Relaxed structures from a DFT study of interstitial O near the interface of SiO2 on Si3N4

They can include metastable forms and reference structures, such as a clean host or a free molecule. Learned potentials proposed many of the starting structures, and made any amorphous part.

A periodic cell (H22N162O151Si194, charge -1, net moment 1 μB), relaxed in HSE06:
529
Lattice="11.3 11.3 0 -11.3 11.3 0 0.0291 0.0511 25.4063" pbc="T T T"
O -5.001 10.138 0.147
O 6.301 10.137 0.133
Si 6.863 8.616 0.234
Si -4.437 8.617 0.254
Si -8.083 9.726 0.313
Si 3.21 9.719 0.297
O -0.802 10.582 0.338
O 10.489 10.58 0.333
O -2.29 5.891 0.366
N 1.789 6.458 0.356
O -2.287 17.187 0.366
N 1.795 17.771 0.353
N -0.58 19.164 0.438
N -0.581 7.863 0.454
Si -1.665 2.251 0.703
Si -1.666 13.549 0.696
O 4.996 5.915 0.796
N -7.111 8.365 0.825
N 4.192 8.361 0.804
O 4.992 17.216 0.807
N 1.676 9.257 0.88
O -0.218 14.246 0.946
N 1.675 20.569 0.879
O -0.214 2.945 0.953
Si 1.155 2.021 1.076
N -7.521 11.142 1.096
N 3.776 11.136 1.08
Si 1.155 13.326 1.057
Si -5.172 16.094 1.087
Si 6.127 16.095 1.091
N -2.997 3.095 1.301
Si 3.48 3.831 1.344
Si -5.79 10.906 1.292
Si 5.507 10.905 1.277
N -2.998 14.393 1.297
Si 3.481 15.133 1.329
Si -1.293 6.61 1.418
Si -1.288 17.911 1.41
N -5.03 12.333 1.63
N 6.269 12.331 1.621
O -8.746 13.844 1.701
O 2.555 13.845 1.681
N -6.209 14.811 1.736
N 5.09 14.809 1.729
N -4.68 7.959 1.839
N 6.625 7.959 1.822
N -2.034 12.172 1.834
N 9.264 12.171 1.835
Si -0.676 11.13 1.891
Si 10.619 11.126 1.889
N -0.098 5.507 2.016
Si 1.523 6.131 1.979
N -0.093 16.809 2.009
Si 1.527 17.435 1.972
Si -3.522 12.896 2.082
Si 7.775 12.895 2.08
N 0.676 0.88 2.226
N 0.682 12.184 2.213
N 2.717 16.264 2.339
N 2.716 4.965 2.351
N -4.189 5.28 2.438
Si -6.271 8.416 2.383
Si 5.03 8.412 2.367
N -4.186 16.582 2.431
Si 1.305 9.191 2.576
Si 1.305 20.496 2.576
Si -5.777 13.454 2.731
Si 5.519 13.451 2.722
Si -3.265 3.891 2.81
N -6.096 10.055 2.809
N 5.202 10.051 2.792
Si -3.262 15.194 2.804
N -2.153 7.108 2.901
H -1.026 9.057 2.946
N -0.314 9.773 2.861
Si -7.543 11.021 2.891
Si 3.754 11.017 2.878
Si -3.905 18.224 2.949
N -2.15 18.41 2.893
H -1.025 20.349 2.937
N -0.317 21.07 2.858
Si -3.907 6.921 2.96
N 1.474 7.544 3.084
N 1.476 18.846 3.077
N -4.221 13.847 3.416
N 7.074 13.841 3.414
Si -0.323 4.622 3.47
H 3.625 6.881 3.467
N -8.918 10.186 3.515
N 2.384 10.183 3.51
Si -0.319 15.921 3.462
H 3.625 18.181 3.477
N -6.99 12.566 3.641
N 4.306 12.562 3.628
N -1.813 3.852 3.749
N -6.901 7.489 3.695
N 4.403 7.484 3.683
N 0.875 14.725 3.743
N -1.809 15.151 3.741
Si 0.706 1.695 3.834
N 0.871 3.426 3.751
Si 0.71 12.993 3.825
Si 2.379 15.538 3.848
Si 2.376 4.24 3.859
H -1.568 1.895 4.11
H -1.565 13.185 4.103
N -0.839 1.287 4.447
N -0.835 12.578 4.439
Si -1.647 6.724 4.536
Si -1.644 18.024 4.529
N -4.478 7.384 4.58
N 6.822 7.382 4.572
N -0.139 17.302 4.643
N 2.408 5.666 4.74
N -0.142 6.003 4.65
Si 1.343 6.922 4.731
N 2.413 16.966 4.726
Si 1.345 18.221 4.721
N -9.339 12.444 4.902
N 1.961 12.441 4.897
N 3.427 3.527 5.002
N 3.43 14.824 4.991
N -2.867 5.564 5.113
Si -9.409 10.721 5.101
Si 1.893 10.716 5.097
Si -7.776 13.164 5.111
Si 3.525 13.16 5.101
N -2.862 16.863 5.105
Si -6.059 7.208 5.161
Si 5.241 7.206 5.154
H -3.887 13.768 5.199
H 7.42 13.764 5.202
Si -2.274 4.032 5.465
Si -2.275 15.329 5.456
N 0.326 10.411 5.669
N 0.323 21.723 5.673
N -2.037 7.787 5.845
Si -1.017 11.608 5.775
Si 10.279 11.618 5.781
N -2.038 19.089 5.836
Si -3.517 6.859 5.922
Si -3.516 18.156 5.913
Si 3.306 4.993 5.968
N 4.867 5.667 6.016
N -3.243 14.021 5.957
N 8.064 14.018 5.96
Si 3.308 16.291 5.956
N 4.868 16.966 6.015
N 1.862 7.701 6.215
N -8.23 10.15 6.241
N 3.074 10.145 6.234
N 1.861 19.003 6.202
N -2.382 10.686 6.272
N 8.918 10.691 6.271
H -0.468 5.029 6.374
H -5.753 10.673 6.43
H 5.552 10.668 6.432
H -0.457 16.311 6.361
N -6.237 8.279 6.549
N 5.066 8.275 6.546
N -1.129 15.61 6.648
N -1.135 4.323 6.662
N -7.125 12.839 6.688
N 4.182 12.834 6.675
Si -7.945 8.529 6.79
Si 3.359 8.528 6.796
Si -2.005 9.092 6.896
Si -2.007 20.394 6.886
Si -7.024 11.138 6.977
Si 4.278 11.134 6.973
N -0.57 0.864 7.315
N -0.568 12.155 7.306
N 2.285 5.18 7.381
N -4.3 6.562 7.394
Si 0.354 10.644 7.376
N 2.279 16.479 7.361
Si -5.507 16.577 7.429
Si 5.792 16.577 7.429
N -4.296 17.857 7.386
Si 0.353 21.953 7.379
Si -3.834 13.795 7.548
Si 7.469 13.796 7.55
N -5.239 14.849 7.649
N 6.064 14.851 7.644
Si 1.837 6.804 7.75
N -3.606 9.167 7.734
N 7.696 9.167 7.729
Si -3.322 10.903 7.748
Si 7.979 10.903 7.748
Si 1.831 18.102 7.734
Si -4.973 8.144 7.847
Si 6.331 8.137 7.841
N -4.509 12.178 7.913
N 6.796 12.179 7.912
N -0.544 20.596 7.941
N -0.539 9.29 7.95
N -9.669 11.525 8.136
N 1.632 11.515 8.13
Si -6.625 13.856 8.091
Si 4.678 13.852 8.078
Si -1.045 15.098 8.237
N 0.587 3.173 8.271
Si -1.046 3.811 8.251
N 3.175 7.703 8.326
N 0.587 14.462 8.257
N 3.166 19.003 8.316
Si 0.531 1.509 8.409
Si 0.53 12.799 8.405
N -2.371 2.729 8.5
N -2.373 14.021 8.495
Si 1.958 4.077 8.639
Si 1.956 15.371 8.616
N -7.09 10.857 8.702
N 4.211 10.853 8.697
N 4.908 5.551 8.847
N 4.905 16.855 8.842
N 0.594 6.967 8.947
N -8.033 14.401 8.884
N 3.269 14.4 8.86
N 0.582 18.266 8.925
N -2.427 11.17 9.184
N 8.882 11.175 9.181
Si -5.639 11.682 9.237
Si 5.661 11.678 9.232
Si 0.248 8.622 9.308
Si 0.238 19.918 9.291
Si -6.998 7.032 9.428
Si 4.307 7.025 9.442
Si -8.712 10.988 9.431
Si 2.587 10.99 9.433
N 5.638 8.143 9.452
N -5.678 8.16 9.454
N -1.073 4.874 9.594
Si -1.896 12.768 9.576
Si 9.409 12.772 9.573
N -1.081 16.172 9.572
H -6.028 16.287 9.604
H 5.266 16.296 9.604
N -6.208 13.17 9.71
N 5.091 13.168 9.697
N 1.692 9.569 9.868
N 1.686 20.866 9.854
N -0.213 1.281 9.965
N -0.219 12.572 9.953
H -1.934 4.883 10.119
H -1.92 16.131 10.129
N 1.706 16.148 10.14
N 1.706 4.84 10.171
Si 0.252 5.76 10.21
Si 0.244 17.054 10.185
N -4.832 10.661 10.292
N 6.48 10.655 10.277
Si -7.738 13.613 10.421
Si 3.559 13.614 10.401
N 2.397 12.323 10.647
Si -3.248 11.198 10.679
Si 8.058 11.199 10.673
N -8.896 12.312 10.664
Si -5.42 9.149 10.839
Si 5.909 9.135 10.829
N -0.394 8.705 10.892
N -0.4 20 10.879
N 3.86 6.501 11.029
H -2.49 7.054 11.033
N -2.871 12.894 10.964
N 8.438 12.9 10.962
N 3.861 17.814 11.01
H -2.503 18.354 11.021
Si 2.926 16.344 11.323
Si 0.645 0.88 11.371
Si 2.92 5.04 11.363
Si 0.633 12.192 11.373
Si 1.168 9.257 11.475
Si 1.167 20.533 11.452
N -7.637 14.791 11.72
N 3.664 14.801 11.68
N -0.12 6.283 11.839
Si -1.323 7.56 11.767
N -0.135 17.572 11.813
Si -1.333 18.853 11.755
O -4.228 8.762 11.906
O 7.106 8.776 11.9
N 4.528 9.147 11.886
N -6.814 9.177 11.901
N -2.583 10.791 12.231
N 8.734 10.794 12.224
Si -7.538 7.648 12.301
Si 3.771 7.651 12.311
N -10.356 10.696 12.263
N 0.922 10.718 12.271
N 2.053 8.064 12.405
N 2.038 19.345 12.383
Si -2.214 12.514 12.482
Si 9.08 12.511 12.48
N -0.526 12.984 12.549
N -0.51 1.629 12.588
O 2.24 16.768 12.738
O 2.227 5.455 12.786
Si 1.158 6.67 12.94
O 5.616 16.052 12.884
Si 1.146 17.943 12.907
Si -3.834 9.947 12.996
Si 7.475 9.967 12.994
N -5.196 11.064 13.028
N 6.121 11.088 13.001
O -5.697 16.046 12.958
Si 4.507 14.876 13.238
N -1.699 8.181 13.315
Si -6.67 10.238 13.306
Si 4.663 10.231 13.272
Si -6.774 14.842 13.265
N -1.691 19.467 13.311
O 3.299 11.059 13.373
H -1.107 8.973 13.543
O -8.026 11.107 13.503
H -1.11 20.27 13.524
O 8.024 12.995 13.638
O -5.905 13.537 13.592
O 5.371 13.569 13.603
N -6.641 7.06 13.727
O -3.271 12.975 13.651
N 4.628 7.056 13.759
Si -9.591 10.753 13.782
Si 1.744 10.851 13.78
Si -5.292 5.963 13.882
O -3.847 6.756 13.882
Si -4.786 12.452 13.948
Si 6.496 12.48 13.934
Si -5.309 17.287 13.927
O -3.869 18.084 13.881
Si 0.12 1.904 14.132
Si 0.148 13.382 14.058
O 1.169 3.12 14.226
O 1.022 14.731 14.15
O 1.176 12.194 14.384
O 0.802 6.983 14.495
Si -2.886 7.936 14.521
O 3.537 15.182 14.524
O 0.813 18.22 14.476
Si -2.892 19.253 14.514
O 3.595 3.74 14.62
N -3.714 9.443 14.643
N 7.607 9.473 14.64
O -10.343 11.899 14.594
O 1.355 9.582 14.693
O 1.491 20.747 14.676
N 4.911 9.548 14.843
N -6.432 9.542 14.885
O -1.048 2.139 15.201
Si -6.776 7.914 15.224
Si 4.481 7.962 15.23
O -1.014 13.423 15.157
O 6.177 16.444 15.28
O -5.109 16.509 15.342
Si 2.246 3.303 15.438
Si 1.453 8.155 15.447
O 6.425 11.856 15.442
Si 2.135 14.889 15.362
Si 1.524 19.329 15.437
O -4.889 11.83 15.46
Si -4.995 10.188 15.616
Si 6.306 10.222 15.611
O 2.986 7.78 15.761
O 3.047 18.948 15.79
O -2.193 7.731 15.963
O -2.21 19.037 15.958
O 3.066 11.529 16.14
O -5.679 7.368 16.313
O -8.871 13.181 16.251
O 2.183 13.614 16.287
O 5.518 7.406 16.368
O 1.507 16.072 16.357
O 1.558 4.38 16.485
Si -4.984 5.931 16.68
Si -5.042 17.304 16.743
Si -1.033 1.97 16.801
Si -0.856 13.189 16.75
O -0.793 5.771 16.854
O 0.756 8.243 16.887
O -0.97 16.995 16.88
O 0.826 19.526 16.873
O 0.246 12.075 17.054
Si -2.019 6.748 17.235
O -5.12 9.934 17.221
O 6.188 9.972 17.216
Si 1.906 12.093 17.188
O -2.367 12.836 17.193
O 8.786 12.833 17.19
O 0.109 0.936 17.257
O -3.486 6.042 17.281
Si -2.072 18.091 17.262
Si 0.232 4.661 17.424
Si -9.587 12.178 17.366
Si 0.222 16.013 17.371
O -3.581 17.499 17.408
O -0.67 3.34 17.533
O -9.31 10.556 17.471
O -0.433 14.557 17.474
O 5.485 16.38 17.726
O 1.966 10.459 17.827
O -5.86 16.389 17.75
Si 1.237 20.535 18.088
Si 1.157 9.165 18.192
O 4.774 14.033 18.387
O -6.59 14.07 18.409
Si -3.24 13.068 18.508
O -3.987 14.517 18.53
Si 5.873 10.742 18.616
Si -5.418 10.765 18.585
O -4.381 11.967 18.63
O 2.342 12.841 18.604
Si 8.007 13.068 18.573
O 7.329 14.537 18.621
O -1.728 7.419 18.694
O -6.873 11.457 18.708
O 6.902 11.953 18.725
O -9.01 12.837 18.73
Si -5.456 15.18 18.727
Si 5.841 15.18 18.736
O -1.639 18.822 18.657
O -0.178 20.989 18.736
O -0.294 9.587 18.794
O 4.448 11.423 18.848
O 0.6 5.066 18.932
O 0.543 16.45 18.89
Si -7.447 12.908 19.131
Si 3.848 12.905 19.098
O 1.962 8.181 19.242
O 2.109 19.687 19.186
Si -1.292 20.138 19.549
Si -1.395 8.747 19.588
O -2.241 12.796 19.739
O 9.076 12.789 19.746
O -2.794 9.51 19.802
O 8.609 9.583 19.803
O 6.087 9.765 19.902
O -5.285 9.858 19.928
O 3.832 6.481 20.239
O -5.498 15.89 20.175
O 5.764 15.929 20.164
O 3.851 17.869 20.203
Si 0.74 4.885 20.529
Si 2.48 7.356 20.525
Si 0.716 16.273 20.477
Si 2.511 18.757 20.472
O 3.892 13.403 20.642
O 1.838 3.714 20.731
O -7.372 13.325 20.689
O 1.804 15.102 20.699
Si -3.967 9.831 20.872
Si 7.389 9.807 20.855
O 1.324 17.727 20.926
O 1.33 6.311 21.043
Si 4.864 5.545 21.082
O -0.786 8.653 21.107
Si 4.841 16.896 21.065
O -0.658 20.028 21.055
O -0.657 4.461 21.291
Si -2.338 12.264 21.255
Si 8.966 12.254 21.265
O -0.662 15.841 21.287
Si 3.142 3.167 21.513
O -3.655 11.314 21.499
O 7.666 11.287 21.512
Si 3.106 14.53 21.466
O -1.091 11.307 21.621
O 10.243 11.338 21.631
O 2.868 8.379 21.737
O 2.876 19.745 21.719
O 4.026 4.455 21.948
O 3.97 15.83 21.921
O -5.519 6.503 21.997
O 5.798 6.478 21.994
O -4.089 8.708 22.034
O 7.276 8.669 22.005
Si -0.497 9.897 22.137
O -2.335 13.675 22.059
O 8.947 13.654 22.086
Si -0.448 21.236 22.144
O 1.088 10.19 22.336
O -10.175 10.255 22.384
Si -1.271 3.503 22.481
Si -1.263 14.837 22.453
O -8.639 13.714 22.835
O 2.651 13.767 22.795
Si -4.51 7.384 22.886
Si 6.809 7.37 22.872
O -0.024 2.651 23.036
Si -9.106 9.193 22.967
Si 2.168 9.16 22.953
O -0.017 13.981 22.998
O -3.221 6.478 23.287
O -3.207 17.768 23.289
O -1.181 9.441 23.525
O -1.16 20.739 23.504
Si 1.409 2.91 23.693
O -1.983 4.313 23.695
Si 1.407 14.241 23.67
O -1.977 15.609 23.693
O 1.455 4.587 23.761
O 1.259 8.116 23.804
O 1.447 15.918 23.757
O 1.28 19.437 23.799
O 3.669 6.521 24.015
O 3.674 17.841 24.021
O -8.076 9.814 24.068
O 3.191 9.805 24.053
Si -2.972 5.354 24.44
N -5.193 7.771 24.411
N 6.107 7.77 24.387
Si -2.966 16.645 24.441
Si 2.532 5.485 24.592
Si 2.536 16.8 24.586
H -1.76 13.112 24.732
H 9.539 13.117 24.74
O 1.51 1.867 24.931
O 1.506 13.193 24.906
O -4.381 4.76 25.031
O -4.378 16.054 25.028
Si 4.702 7.151 25.132
Si -1.345 9.26 25.11
Si -1.344 20.559 25.091
O 3.351 4.225 25.203
Si -6.601 7.158 25.15
O 3.353 15.535 25.189
Si 1.07 7.977 25.394
O -2.861 8.877 25.39
O 8.437 8.874 25.352
Si 1.075 19.288 25.388
